Relaxed structures from a DFT study of these cases:
- a 2-atom Rh cluster on bare TaC(100)
- a single Rh adatom on bare TaC(100)
- a 3-atom Rh cluster on bare TaC(100)
- a 4-atom Rh cluster on bare TaC(100)
- a 5-atom Rh cluster on bare TaC(100)
- a 6-atom Rh cluster on bare TaC(100)

They can include metastable forms and reference structures, such as a clean host or a free molecule. Learned potentials proposed many of the starting structures, and made any amorphous part.

A slab (C52RhTa52), relaxed in r2SCAN+rVV10 with the first 52 atoms held:
105
Lattice="11.3545 0 0 0 11.3545 0 0 0 25.2" pbc="T T F"
C 0 0 2
Ta 2.184 0.437 2
C 4.367 0.873 2
Ta 6.551 1.31 2
C 8.734 1.747 2
Ta 10.918 2.184 2
C 1.747 2.62 2
Ta 3.93 3.057 2
C 6.114 3.494 2
Ta 8.298 3.93 2
C 10.481 4.367 2
Ta 1.31 4.804 2
C 3.494 5.24 2
Ta 5.677 5.677 2
C 7.861 6.114 2
Ta 10.044 6.551 2
C 0.873 6.987 2
Ta 3.057 7.424 2
C 5.24 7.861 2
Ta 7.424 8.298 2
C 9.608 8.734 2
Ta 0.437 9.171 2
C 2.62 9.608 2
Ta 4.804 10.044 2
C 6.987 10.481 2
Ta 9.171 10.918 2
Ta 0 0 4.227
C 2.184 0.437 4.227
Ta 4.367 0.873 4.227
C 6.551 1.31 4.227
Ta 8.734 1.747 4.227
C 10.918 2.184 4.227
Ta 1.747 2.62 4.227
C 3.93 3.057 4.227
Ta 6.114 3.494 4.227
C 8.298 3.93 4.227
Ta 10.481 4.367 4.227
C 1.31 4.804 4.227
Ta 3.494 5.24 4.227
C 5.677 5.677 4.227
Ta 7.861 6.114 4.227
C 10.044 6.551 4.227
Ta 0.873 6.987 4.227
C 3.057 7.424 4.227
Ta 5.24 7.861 4.227
C 7.424 8.298 4.227
Ta 9.608 8.734 4.227
C 0.437 9.171 4.227
Ta 2.62 9.608 4.227
C 4.804 10.044 4.227
Ta 6.987 10.481 4.227
C 9.171 10.918 4.227
Ta 2.169 0.445 6.419
Ta 6.547 1.309 6.391
Ta 3.934 3.058 6.391
Ta 8.312 3.922 6.419
Ta 1.301 4.789 6.419
Ta 5.676 5.684 6.402
Ta 10.043 6.554 6.391
Ta 3.064 7.426 6.402
Ta 7.417 8.296 6.402
Ta 0.438 9.167 6.391
Ta 4.805 10.038 6.402
Ta 9.179 10.932 6.419
C 4.364 0.87 6.475
C 8.726 1.745 6.496
Ta 10.918 2.184 6.467
C 1.755 2.622 6.496
C 6.117 3.497 6.475
C 10.479 4.375 6.496
C 3.492 5.24 6.477
C 7.861 6.113 6.477
C 0.877 6.984 6.475
C 5.24 7.861 6.473
C 9.604 8.738 6.475
C 2.62 9.609 6.477
C 6.989 10.482 6.477
C 0.002 11.347 6.496
Ta 4.374 0.864 8.543
C 10.918 2.183 8.539
Ta 6.107 3.503 8.543
Ta 3.494 5.25 8.549
Ta 7.851 6.114 8.549
Ta 0.883 6.994 8.543
Ta 5.24 7.861 8.549
Ta 9.598 8.728 8.543
Ta 2.63 9.607 8.549
Ta 6.987 10.471 8.549
Ta 8.684 1.739 8.604
Ta 1.797 2.628 8.605
Ta 10.473 4.417 8.605
Ta 0.007 11.304 8.604
C 2.187 0.432 8.726
C 6.553 1.311 8.73
C 3.928 3.056 8.73
C 8.294 3.935 8.726
C 1.315 4.807 8.725
C 5.682 5.676 8.729
C 10.045 6.548 8.73
C 3.056 7.419 8.729
C 7.425 8.302 8.729
C 0.436 9.173 8.73
C 4.799 10.045 8.729
C 9.166 10.915 8.726
Rh 10.921 2.187 10.422

A slab (C52RhTa52), relaxed in RPBE with the first 52 atoms held:
105
Lattice="11.3545 0 0 0 11.3545 0 0 0 25.2" pbc="T T F"
C 0 0 2
Ta 2.184 0.437 2
C 4.367 0.873 2
Ta 6.551 1.31 2
C 8.734 1.747 2
Ta 10.918 2.184 2
C 1.747 2.62 2
Ta 3.93 3.057 2
C 6.114 3.494 2
Ta 8.298 3.93 2
C 10.481 4.367 2
Ta 1.31 4.804 2
C 3.494 5.24 2
Ta 5.677 5.677 2
C 7.861 6.114 2
Ta 10.044 6.551 2
C 0.873 6.987 2
Ta 3.057 7.424 2
C 5.24 7.861 2
Ta 7.424 8.298 2
C 9.608 8.734 2
Ta 0.437 9.171 2
C 2.62 9.608 2
Ta 4.804 10.044 2
C 6.987 10.481 2
Ta 9.171 10.918 2
Ta 0 0 4.227
C 2.184 0.437 4.227
Ta 4.367 0.873 4.227
C 6.551 1.31 4.227
Ta 8.734 1.747 4.227
C 10.918 2.184 4.227
Ta 1.747 2.62 4.227
C 3.93 3.057 4.227
Ta 6.114 3.494 4.227
C 8.298 3.93 4.227
Ta 10.481 4.367 4.227
C 1.31 4.804 4.227
Ta 3.494 5.24 4.227
C 5.677 5.677 4.227
Ta 7.861 6.114 4.227
C 10.044 6.551 4.227
Ta 0.873 6.987 4.227
C 3.057 7.424 4.227
Ta 5.24 7.861 4.227
C 7.424 8.298 4.227
Ta 9.608 8.734 4.227
C 0.437 9.171 4.227
Ta 2.62 9.608 4.227
C 4.804 10.044 4.227
Ta 6.987 10.481 4.227
C 9.171 10.918 4.227
Ta 6.548 1.309 6.424
Ta 3.934 3.058 6.424
Ta 5.676 5.684 6.435
Ta 10.043 6.554 6.424
Ta 3.063 7.425 6.435
Ta 7.418 8.296 6.435
Ta 0.438 9.168 6.424
Ta 4.805 10.038 6.435
Ta 2.17 0.444 6.454
C 4.364 0.87 6.501
C 8.728 1.745 6.524
Ta 10.918 2.184 6.503
C 1.753 2.622 6.524
C 6.117 3.497 6.501
Ta 8.311 3.923 6.454
C 10.479 4.373 6.524
Ta 1.302 4.791 6.453
C 3.493 5.24 6.504
C 7.861 6.113 6.504
C 0.876 6.985 6.501
C 5.24 7.861 6.499
C 9.604 8.737 6.501
C 2.62 9.608 6.504
C 6.988 10.481 6.504
Ta 9.178 10.931 6.453
C 0.002 11.348 6.524
Ta 4.373 0.864 8.598
C 10.918 2.183 8.614
Ta 6.108 3.503 8.598
Ta 3.495 5.25 8.605
Ta 7.851 6.115 8.605
Ta 0.883 6.993 8.598
Ta 5.24 7.861 8.605
Ta 9.598 8.728 8.598
Ta 2.63 9.607 8.605
Ta 6.986 10.471 8.605
Ta 8.684 1.739 8.661
Ta 1.797 2.628 8.662
Ta 10.473 4.417 8.662
Ta 0.007 11.304 8.661
C 2.188 0.431 8.795
C 6.551 1.311 8.8
C 3.93 3.056 8.8
C 8.293 3.936 8.795
C 1.316 4.808 8.794
C 5.682 5.677 8.8
C 10.045 6.551 8.8
C 3.056 7.419 8.8
C 7.425 8.303 8.8
C 0.436 9.171 8.8
C 4.799 10.045 8.8
C 9.165 10.914 8.795
Rh 10.92 2.186 10.523

A slab (C52RhTa52), relaxed in PBEsol with the first 52 atoms held:
105
Lattice="11.3545 0 0 0 11.3545 0 0 0 25.2" pbc="T T F"
C 0 0 2
Ta 2.184 0.437 2
C 4.367 0.873 2
Ta 6.551 1.31 2
C 8.734 1.747 2
Ta 10.918 2.184 2
C 1.747 2.62 2
Ta 3.93 3.057 2
C 6.114 3.494 2
Ta 8.298 3.93 2
C 10.481 4.367 2
Ta 1.31 4.804 2
C 3.494 5.24 2
Ta 5.677 5.677 2
C 7.861 6.114 2
Ta 10.044 6.551 2
C 0.873 6.987 2
Ta 3.057 7.424 2
C 5.24 7.861 2
Ta 7.424 8.298 2
C 9.608 8.734 2
Ta 0.437 9.171 2
C 2.62 9.608 2
Ta 4.804 10.044 2
C 6.987 10.481 2
Ta 9.171 10.918 2
Ta 0 0 4.227
C 2.184 0.437 4.227
Ta 4.367 0.873 4.227
C 6.551 1.31 4.227
Ta 8.734 1.747 4.227
C 10.918 2.184 4.227
Ta 1.747 2.62 4.227
C 3.93 3.057 4.227
Ta 6.114 3.494 4.227
C 8.298 3.93 4.227
Ta 10.481 4.367 4.227
C 1.31 4.804 4.227
Ta 3.494 5.24 4.227
C 5.677 5.677 4.227
Ta 7.861 6.114 4.227
C 10.044 6.551 4.227
Ta 0.873 6.987 4.227
C 3.057 7.424 4.227
Ta 5.24 7.861 4.227
C 7.424 8.298 4.227
Ta 9.608 8.734 4.227
C 0.437 9.171 4.227
Ta 2.62 9.608 4.227
C 4.804 10.044 4.227
Ta 6.987 10.481 4.227
C 9.171 10.918 4.227
Ta 2.169 0.445 6.408
Ta 6.547 1.309 6.383
Ta 3.934 3.058 6.383
Ta 8.312 3.922 6.408
Ta 1.302 4.79 6.408
Ta 5.675 5.684 6.392
Ta 10.043 6.554 6.383
Ta 3.063 7.426 6.392
Ta 7.418 8.296 6.392
Ta 0.438 9.168 6.383
Ta 4.806 10.038 6.392
Ta 9.179 10.932 6.408
C 4.364 0.87 6.458
C 8.727 1.745 6.477
Ta 10.918 2.184 6.452
C 1.754 2.622 6.478
C 6.117 3.497 6.458
C 10.479 4.375 6.478
C 3.492 5.24 6.46
C 7.861 6.113 6.46
C 0.877 6.984 6.458
C 5.24 7.861 6.457
C 9.604 8.738 6.458
C 2.62 9.609 6.46
C 6.989 10.481 6.46
C 0.002 11.347 6.477
Ta 4.374 0.864 8.52
C 10.918 2.183 8.524
Ta 6.107 3.503 8.52
Ta 3.494 5.25 8.526
Ta 7.851 6.114 8.526
Ta 0.883 6.994 8.52
Ta 5.24 7.861 8.525
Ta 9.598 8.728 8.52
Ta 2.63 9.607 8.526
Ta 6.987 10.471 8.526
Ta 8.683 1.739 8.578
Ta 1.798 2.628 8.578
Ta 10.473 4.418 8.578
Ta 0.008 11.304 8.578
C 2.187 0.431 8.701
C 6.552 1.311 8.706
C 3.929 3.056 8.706
C 8.294 3.936 8.701
C 1.316 4.807 8.701
C 5.682 5.677 8.703
C 10.045 6.549 8.706
C 3.056 7.419 8.703
C 7.425 8.303 8.703
C 0.436 9.172 8.706
C 4.799 10.045 8.703
C 9.165 10.915 8.701
Rh 10.92 2.186 10.389

A slab (C52Rh2Ta52), relaxed in r2SCAN+rVV10 with the first 52 atoms held:
106
Lattice="11.3545 0 0 0 11.3545 0 0 0 25.2" pbc="T T F"
C 0 0 2
Ta 2.184 0.437 2
C 4.367 0.873 2
Ta 6.551 1.31 2
C 8.734 1.747 2
Ta 10.918 2.184 2
C 1.747 2.62 2
Ta 3.93 3.057 2
C 6.114 3.494 2
Ta 8.298 3.93 2
C 10.481 4.367 2
Ta 1.31 4.804 2
C 3.494 5.24 2
Ta 5.677 5.677 2
C 7.861 6.114 2
Ta 10.044 6.551 2
C 0.873 6.987 2
Ta 3.057 7.424 2
C 5.24 7.861 2
Ta 7.424 8.298 2
C 9.608 8.734 2
Ta 0.437 9.171 2
C 2.62 9.608 2
Ta 4.804 10.044 2
C 6.987 10.481 2
Ta 9.171 10.918 2
Ta 0 0 4.227
C 2.184 0.437 4.227
Ta 4.367 0.873 4.227
C 6.551 1.31 4.227
Ta 8.734 1.747 4.227
C 10.918 2.184 4.227
Ta 1.747 2.62 4.227
C 3.93 3.057 4.227
Ta 6.114 3.494 4.227
C 8.298 3.93 4.227
Ta 10.481 4.367 4.227
C 1.31 4.804 4.227
Ta 3.494 5.24 4.227
C 5.677 5.677 4.227
Ta 7.861 6.114 4.227
C 10.044 6.551 4.227
Ta 0.873 6.987 4.227
C 3.057 7.424 4.227
Ta 5.24 7.861 4.227
C 7.424 8.298 4.227
Ta 9.608 8.734 4.227
C 0.437 9.171 4.227
Ta 2.62 9.608 4.227
C 4.804 10.044 4.227
Ta 6.987 10.481 4.227
C 9.171 10.918 4.227
Ta 6.551 1.31 6.39
Ta 3.924 3.043 6.393
Ta 8.31 3.929 6.412
Ta 1.298 4.79 6.393
Ta 5.686 5.682 6.395
Ta 10.037 6.545 6.389
Ta 3.063 7.429 6.389
Ta 7.415 8.292 6.395
Ta 0.448 9.184 6.393
Ta 4.792 10.045 6.412
Ta 9.177 10.931 6.393
Ta 2.168 0.447 6.49
C 4.37 0.87 6.483
C 8.731 1.75 6.484
Ta 10.934 2.172 6.49
C 1.756 2.634 6.514
C 6.115 3.495 6.476
C 10.479 4.369 6.487
C 3.495 5.239 6.478
C 7.862 6.115 6.473
C 0.873 6.987 6.478
C 5.239 7.86 6.473
C 9.606 8.735 6.478
C 2.623 9.605 6.487
C 6.986 10.479 6.476
C 11.346 11.341 6.514
Ta 6.111 3.507 8.543
Ta 3.506 5.258 8.542
Ta 7.851 6.114 8.546
Ta 0.873 6.987 8.538
Ta 5.25 7.86 8.546
Ta 9.595 8.716 8.543
Ta 6.991 10.467 8.543
C 2.21 0.418 8.57
Ta 4.425 0.863 8.579
Ta 8.677 1.757 8.58
C 10.892 2.201 8.57
Ta 10.454 4.414 8.585
Ta 2.647 9.56 8.585
C 6.551 1.31 8.743
Ta 1.798 2.688 8.685
C 3.936 3.066 8.717
C 8.294 3.937 8.725
C 1.32 4.81 8.717
C 5.68 5.675 8.724
C 10.045 6.557 8.732
C 3.056 7.418 8.732
C 7.421 8.299 8.723
C 0.427 9.164 8.717
C 4.807 10.037 8.725
C 9.166 10.908 8.717
Ta 11.303 11.286 8.685
Rh 1.974 0.569 10.439
Rh 11.124 2.053 10.439

A slab (C52Rh2Ta52), relaxed in RPBE with the first 52 atoms held:
106
Lattice="11.3545 0 0 0 11.3545 0 0 0 25.2" pbc="T T F"
C 0 0 2
Ta 2.184 0.437 2
C 4.367 0.873 2
Ta 6.551 1.31 2
C 8.734 1.747 2
Ta 10.918 2.184 2
C 1.747 2.62 2
Ta 3.93 3.057 2
C 6.114 3.494 2
Ta 8.298 3.93 2
C 10.481 4.367 2
Ta 1.31 4.804 2
C 3.494 5.24 2
Ta 5.677 5.677 2
C 7.861 6.114 2
Ta 10.044 6.551 2
C 0.873 6.987 2
Ta 3.057 7.424 2
C 5.24 7.861 2
Ta 7.424 8.298 2
C 9.608 8.734 2
Ta 0.437 9.171 2
C 2.62 9.608 2
Ta 4.804 10.044 2
C 6.987 10.481 2
Ta 9.171 10.918 2
Ta 0 0 4.227
C 2.184 0.437 4.227
Ta 4.367 0.873 4.227
C 6.551 1.31 4.227
Ta 8.734 1.747 4.227
C 10.918 2.184 4.227
Ta 1.747 2.62 4.227
C 3.93 3.057 4.227
Ta 6.114 3.494 4.227
C 8.298 3.93 4.227
Ta 10.481 4.367 4.227
C 1.31 4.804 4.227
Ta 3.494 5.24 4.227
C 5.677 5.677 4.227
Ta 7.861 6.114 4.227
C 10.044 6.551 4.227
Ta 0.873 6.987 4.227
C 3.057 7.424 4.227
Ta 5.24 7.861 4.227
C 7.424 8.298 4.227
Ta 9.608 8.734 4.227
C 0.437 9.171 4.227
Ta 2.62 9.608 4.227
C 4.804 10.044 4.227
Ta 6.987 10.481 4.227
C 9.171 10.918 4.227
Ta 6.551 1.31 6.423
Ta 3.926 3.046 6.426
Ta 8.309 3.93 6.448
Ta 1.301 4.793 6.427
Ta 5.685 5.682 6.43
Ta 10.037 6.547 6.423
Ta 3.064 7.427 6.423
Ta 7.417 8.293 6.43
Ta 0.446 9.182 6.427
Ta 4.792 10.045 6.448
Ta 9.176 10.929 6.426
Ta 2.17 0.445 6.516
C 4.37 0.871 6.511
C 8.732 1.75 6.511
Ta 10.931 2.175 6.516
C 1.754 2.632 6.545
C 6.116 3.496 6.501
C 10.48 4.369 6.515
C 3.496 5.24 6.503
C 7.861 6.114 6.499
C 0.873 6.987 6.502
C 5.24 7.86 6.499
C 9.605 8.735 6.503
C 2.621 9.605 6.515
C 6.985 10.479 6.501
C 11.347 11.343 6.545
C 2.204 0.421 8.638
Ta 4.421 0.865 8.636
Ta 8.68 1.755 8.636
C 10.897 2.199 8.638
Ta 6.113 3.507 8.598
Ta 10.458 4.414 8.641
Ta 3.506 5.257 8.598
Ta 7.852 6.115 8.602
Ta 0.873 6.987 8.591
Ta 5.249 7.86 8.603
Ta 9.595 8.718 8.598
Ta 2.643 9.56 8.641
Ta 6.988 10.467 8.598
Ta 1.796 2.685 8.74
Ta 11.305 11.29 8.74
C 6.551 1.31 8.812
C 3.939 3.067 8.787
C 8.296 3.937 8.796
C 1.32 4.813 8.785
C 5.681 5.675 8.796
C 10.045 6.558 8.804
C 3.056 7.417 8.804
C 7.42 8.3 8.796
C 0.427 9.162 8.785
C 4.806 10.038 8.796
C 9.162 10.908 8.787
Rh 2 0.554 10.541
Rh 11.1 2.068 10.541

A slab (C52Rh2Ta52), relaxed in PBEsol with the first 52 atoms held:
106
Lattice="11.3545 0 0 0 11.3545 0 0 0 25.2" pbc="T T F"
C 0 0 2
Ta 2.184 0.437 2
C 4.367 0.873 2
Ta 6.551 1.31 2
C 8.734 1.747 2
Ta 10.918 2.184 2
C 1.747 2.62 2
Ta 3.93 3.057 2
C 6.114 3.494 2
Ta 8.298 3.93 2
C 10.481 4.367 2
Ta 1.31 4.804 2
C 3.494 5.24 2
Ta 5.677 5.677 2
C 7.861 6.114 2
Ta 10.044 6.551 2
C 0.873 6.987 2
Ta 3.057 7.424 2
C 5.24 7.861 2
Ta 7.424 8.298 2
C 9.608 8.734 2
Ta 0.437 9.171 2
C 2.62 9.608 2
Ta 4.804 10.044 2
C 6.987 10.481 2
Ta 9.171 10.918 2
Ta 0 0 4.227
C 2.184 0.437 4.227
Ta 4.367 0.873 4.227
C 6.551 1.31 4.227
Ta 8.734 1.747 4.227
C 10.918 2.184 4.227
Ta 1.747 2.62 4.227
C 3.93 3.057 4.227
Ta 6.114 3.494 4.227
C 8.298 3.93 4.227
Ta 10.481 4.367 4.227
C 1.31 4.804 4.227
Ta 3.494 5.24 4.227
C 5.677 5.677 4.227
Ta 7.861 6.114 4.227
C 10.044 6.551 4.227
Ta 0.873 6.987 4.227
C 3.057 7.424 4.227
Ta 5.24 7.861 4.227
C 7.424 8.298 4.227
Ta 9.608 8.734 4.227
C 0.437 9.171 4.227
Ta 2.62 9.608 4.227
C 4.804 10.044 4.227
Ta 6.987 10.481 4.227
C 9.171 10.918 4.227
Ta 6.551 1.31 6.383
Ta 3.927 3.044 6.387
Ta 8.311 3.93 6.403
Ta 1.301 4.791 6.387
Ta 5.685 5.683 6.387
Ta 10.038 6.548 6.382
Ta 3.063 7.427 6.382
Ta 7.417 8.292 6.387
Ta 0.446 9.184 6.388
Ta 4.791 10.046 6.403
Ta 9.174 10.931 6.387
Ta 2.169 0.444 6.465
C 4.371 0.871 6.467
C 8.73 1.75 6.467
Ta 10.932 2.177 6.465
C 1.756 2.631 6.495
C 6.118 3.497 6.458
C 10.48 4.373 6.469
C 3.496 5.239 6.46
C 7.861 6.114 6.457
C 0.873 6.988 6.458
C 5.24 7.862 6.457
C 9.605 8.737 6.46
C 2.622 9.602 6.469
C 6.984 10.478 6.458
C 11.345 11.345 6.495
Ta 6.112 3.507 8.52
Ta 3.506 5.258 8.52
Ta 7.852 6.115 8.524
Ta 0.873 6.988 8.514
Ta 5.249 7.861 8.524
Ta 9.596 8.718 8.52
Ta 6.989 10.468 8.52
C 2.211 0.417 8.553
Ta 4.422 0.865 8.555
Ta 8.679 1.756 8.555
C 10.89 2.204 8.553
Ta 1.798 2.689 8.648
Ta 10.457 4.414 8.559
Ta 2.644 9.561 8.559
Ta 11.303 11.286 8.648
C 6.551 1.31 8.718
C 3.938 3.067 8.695
C 8.296 3.937 8.703
C 1.32 4.812 8.694
C 5.681 5.676 8.701
C 10.045 6.558 8.709
C 3.056 7.418 8.709
C 7.42 8.3 8.7
C 0.427 9.163 8.695
C 4.806 10.038 8.703
C 9.163 10.909 8.695
Rh 1.967 0.576 10.409
Rh 11.132 2.046 10.409

A slab (C52Rh3Ta52), relaxed in r2SCAN+rVV10 with the first 52 atoms held:
107
Lattice="11.3545 0 0 0 11.3545 0 0 0 25.2" pbc="T T F"
C 0 0 2
Ta 2.184 0.437 2
C 4.367 0.873 2
Ta 6.551 1.31 2
C 8.734 1.747 2
Ta 10.918 2.184 2
C 1.747 2.62 2
Ta 3.93 3.057 2
C 6.114 3.494 2
Ta 8.298 3.93 2
C 10.481 4.367 2
Ta 1.31 4.804 2
C 3.494 5.24 2
Ta 5.677 5.677 2
C 7.861 6.114 2
Ta 10.044 6.551 2
C 0.873 6.987 2
Ta 3.057 7.424 2
C 5.24 7.861 2
Ta 7.424 8.298 2
C 9.608 8.734 2
Ta 0.437 9.171 2
C 2.62 9.608 2
Ta 4.804 10.044 2
C 6.987 10.481 2
Ta 9.171 10.918 2
Ta 0 0 4.227
C 2.184 0.437 4.227
Ta 4.367 0.873 4.227
C 6.551 1.31 4.227
Ta 8.734 1.747 4.227
C 10.918 2.184 4.227
Ta 1.747 2.62 4.227
C 3.93 3.057 4.227
Ta 6.114 3.494 4.227
C 8.298 3.93 4.227
Ta 10.481 4.367 4.227
C 1.31 4.804 4.227
Ta 3.494 5.24 4.227
C 5.677 5.677 4.227
Ta 7.861 6.114 4.227
C 10.044 6.551 4.227
Ta 0.873 6.987 4.227
C 3.057 7.424 4.227
Ta 5.24 7.861 4.227
C 7.424 8.298 4.227
Ta 9.608 8.734 4.227
C 0.437 9.171 4.227
Ta 2.62 9.608 4.227
C 4.804 10.044 4.227
Ta 6.987 10.481 4.227
C 9.171 10.918 4.227
Ta 2.182 0.419 6.406
Ta 6.553 1.327 6.406
Ta 10.908 2.187 6.391
Ta 3.943 3.047 6.388
Ta 1.302 4.809 6.373
Ta 5.694 5.665 6.39
Ta 3.04 7.436 6.39
Ta 7.432 8.292 6.373
Ta 4.792 10.054 6.388
Ta 9.182 10.914 6.39
C 0.001 0.001 6.481
C 4.367 0.873 6.471
C 8.733 1.746 6.481
C 1.751 2.615 6.474
C 6.115 3.494 6.482
Ta 8.306 3.947 6.487
C 10.493 4.36 6.505
C 3.499 5.239 6.476
C 7.85 6.122 6.506
Ta 10.044 6.55 6.496
C 0.884 6.979 6.506
C 5.236 7.863 6.476
C 9.597 8.741 6.505
Ta 0.429 9.153 6.487
C 2.619 9.607 6.482
C 6.984 10.486 6.474
Ta 4.367 0.873 8.546
Ta 1.774 2.609 8.537
Ta 3.511 5.231 8.534
Ta 5.223 7.87 8.534
Ta 6.961 10.492 8.537
Ta 0.016 0.046 8.569
Ta 8.718 1.7 8.569
Ta 6.078 3.468 8.572
C 8.275 3.898 8.601
C 10.044 6.551 8.562
C 0.459 9.203 8.6
Ta 2.657 9.633 8.572
C 2.188 0.439 8.729
C 6.546 1.308 8.729
C 10.926 2.18 8.736
C 3.926 3.054 8.73
Ta 10.543 4.3 8.658
C 1.325 4.792 8.704
C 5.668 5.685 8.725
Ta 7.779 6.155 8.662
Ta 0.956 6.947 8.662
C 3.067 7.416 8.725
C 7.41 8.309 8.704
Ta 9.546 8.801 8.658
C 4.809 10.047 8.73
C 9.163 10.921 8.736
Rh 10.045 6.551 10.448
Rh 8.559 4.339 10.45
Rh 0.176 8.763 10.45

A slab (C52Rh3Ta52, net moment 1.1 μB), relaxed in r2SCAN+rVV10 with the first 52 atoms held:
107
Lattice="11.3545 0 0 0 11.3545 0 0 0 25.2" pbc="T T F"
C 0 0 2
Ta 2.184 0.437 2
C 4.367 0.873 2
Ta 6.551 1.31 2
C 8.734 1.747 2
Ta 10.918 2.184 2
C 1.747 2.62 2
Ta 3.93 3.057 2
C 6.114 3.494 2
Ta 8.298 3.93 2
C 10.481 4.367 2
Ta 1.31 4.804 2
C 3.494 5.24 2
Ta 5.677 5.677 2
C 7.861 6.114 2
Ta 10.044 6.551 2
C 0.873 6.987 2
Ta 3.057 7.424 2
C 5.24 7.861 2
Ta 7.424 8.298 2
C 9.608 8.734 2
Ta 0.437 9.171 2
C 2.62 9.608 2
Ta 4.804 10.044 2
C 6.987 10.481 2
Ta 9.171 10.918 2
Ta 0 0 4.227
C 2.184 0.437 4.227
Ta 4.367 0.873 4.227
C 6.551 1.31 4.227
Ta 8.734 1.747 4.227
C 10.918 2.184 4.227
Ta 1.747 2.62 4.227
C 3.93 3.057 4.227
Ta 6.114 3.494 4.227
C 8.298 3.93 4.227
Ta 10.481 4.367 4.227
C 1.31 4.804 4.227
Ta 3.494 5.24 4.227
C 5.677 5.677 4.227
Ta 7.861 6.114 4.227
C 10.044 6.551 4.227
Ta 0.873 6.987 4.227
C 3.057 7.424 4.227
Ta 5.24 7.861 4.227
C 7.424 8.298 4.227
Ta 9.608 8.734 4.227
C 0.437 9.171 4.227
Ta 2.62 9.608 4.227
C 4.804 10.044 4.227
Ta 6.987 10.481 4.227
C 9.171 10.918 4.227
Ta 2.178 0.432 6.383
Ta 6.556 1.314 6.383
Ta 10.909 2.175 6.396
Ta 3.947 3.069 6.397
Ta 8.281 3.935 6.416
Ta 1.317 4.822 6.396
Ta 10.044 6.551 6.378
Ta 7.418 8.279 6.396
Ta 0.453 9.166 6.416
Ta 4.788 10.032 6.397
Ta 9.18 10.926 6.396
C 4.367 0.873 6.482
C 8.732 1.749 6.475
C 1.747 2.624 6.479
C 6.115 3.489 6.496
C 10.478 4.365 6.481
C 3.486 5.228 6.507
Ta 5.66 5.689 6.496
C 7.865 6.112 6.493
C 0.869 6.989 6.493
Ta 3.074 7.412 6.495
C 5.248 7.873 6.507
C 9.611 8.736 6.481
C 2.619 9.612 6.496
C 6.988 10.477 6.479
C 0.003 11.352 6.475
Ta 11.348 0 8.547
Ta 4.367 0.873 8.542
Ta 8.741 1.746 8.547
Ta 1.736 2.607 8.541
Ta 10.484 4.356 8.545
C 5.706 5.657 8.544
C 3.029 7.444 8.544
Ta 9.605 8.745 8.545
Ta 6.998 10.495 8.541
Ta 6.132 3.465 8.61
Ta 7.896 6.106 8.606
Ta 0.838 6.995 8.606
Ta 2.602 9.636 8.61
C 2.185 0.437 8.73
C 6.549 1.309 8.73
C 10.914 2.187 8.723
C 3.918 3.052 8.716
C 8.303 3.924 8.718
C 1.308 4.793 8.716
Ta 3.455 5.187 8.691
C 10.044 6.551 8.739
Ta 5.279 7.914 8.69
C 7.426 8.308 8.716
C 0.431 9.177 8.718
C 4.816 10.049 8.716
C 9.174 10.915 8.723
Rh 5.497 5.795 10.455
Rh 3.235 7.303 10.454
Rh 4.353 6.53 12.51

A slab (C52Rh3Ta52), relaxed in RPBE with the first 52 atoms held:
107
Lattice="11.3545 0 0 0 11.3545 0 0 0 25.2" pbc="T T F"
C 0 0 2
Ta 2.184 0.437 2
C 4.367 0.873 2
Ta 6.551 1.31 2
C 8.734 1.747 2
Ta 10.918 2.184 2
C 1.747 2.62 2
Ta 3.93 3.057 2
C 6.114 3.494 2
Ta 8.298 3.93 2
C 10.481 4.367 2
Ta 1.31 4.804 2
C 3.494 5.24 2
Ta 5.677 5.677 2
C 7.861 6.114 2
Ta 10.044 6.551 2
C 0.873 6.987 2
Ta 3.057 7.424 2
C 5.24 7.861 2
Ta 7.424 8.298 2
C 9.608 8.734 2
Ta 0.437 9.171 2
C 2.62 9.608 2
Ta 4.804 10.044 2
C 6.987 10.481 2
Ta 9.171 10.918 2
Ta 0 0 4.227
C 2.184 0.437 4.227
Ta 4.367 0.873 4.227
C 6.551 1.31 4.227
Ta 8.734 1.747 4.227
C 10.918 2.184 4.227
Ta 1.747 2.62 4.227
C 3.93 3.057 4.227
Ta 6.114 3.494 4.227
C 8.298 3.93 4.227
Ta 10.481 4.367 4.227
C 1.31 4.804 4.227
Ta 3.494 5.24 4.227
C 5.677 5.677 4.227
Ta 7.861 6.114 4.227
C 10.044 6.551 4.227
Ta 0.873 6.987 4.227
C 3.057 7.424 4.227
Ta 5.24 7.861 4.227
C 7.424 8.298 4.227
Ta 9.608 8.734 4.227
C 0.437 9.171 4.227
Ta 2.62 9.608 4.227
C 4.804 10.044 4.227
Ta 6.987 10.481 4.227
C 9.171 10.918 4.227
Ta 2.183 0.421 6.441
Ta 6.551 1.325 6.441
Ta 10.91 2.186 6.424
Ta 3.94 3.047 6.422
Ta 1.304 4.806 6.406
Ta 5.691 5.667 6.423
Ta 3.043 7.434 6.423
Ta 7.43 8.295 6.406
Ta 4.794 10.054 6.422
Ta 9.179 10.915 6.424
C 0.001 0 6.509
C 4.367 0.873 6.498
C 8.733 1.747 6.509
C 1.751 2.615 6.5
C 6.115 3.494 6.51
Ta 8.305 3.946 6.512
C 10.491 4.361 6.535
C 3.498 5.239 6.501
C 7.852 6.122 6.537
Ta 10.044 6.551 6.517
C 0.882 6.979 6.537
C 5.236 7.862 6.501
C 9.598 8.74 6.535
Ta 0.43 9.156 6.512
C 2.619 9.607 6.51
C 6.984 10.487 6.5
Ta 0.014 0.042 8.627
Ta 4.367 0.873 8.603
Ta 8.721 1.704 8.627
Ta 1.771 2.608 8.591
Ta 6.077 3.473 8.631
Ta 3.509 5.231 8.588
C 10.044 6.551 8.63
Ta 5.226 7.87 8.588
Ta 2.658 9.628 8.631
Ta 6.963 10.493 8.591
C 8.28 3.908 8.664
Ta 10.539 4.305 8.711
Ta 7.784 6.152 8.716
Ta 0.95 6.949 8.716
Ta 9.55 8.796 8.711
C 0.454 9.194 8.664
C 2.188 0.437 8.8
C 6.547 1.31 8.8
C 10.926 2.178 8.805
C 3.925 3.054 8.803
C 1.326 4.79 8.771
C 5.665 5.685 8.794
C 3.069 7.416 8.794
C 7.409 8.311 8.771
C 4.81 10.047 8.803
C 9.163 10.924 8.805
Rh 10.044 6.55 10.545
Rh 8.527 4.292 10.554
Rh 0.206 8.809 10.554
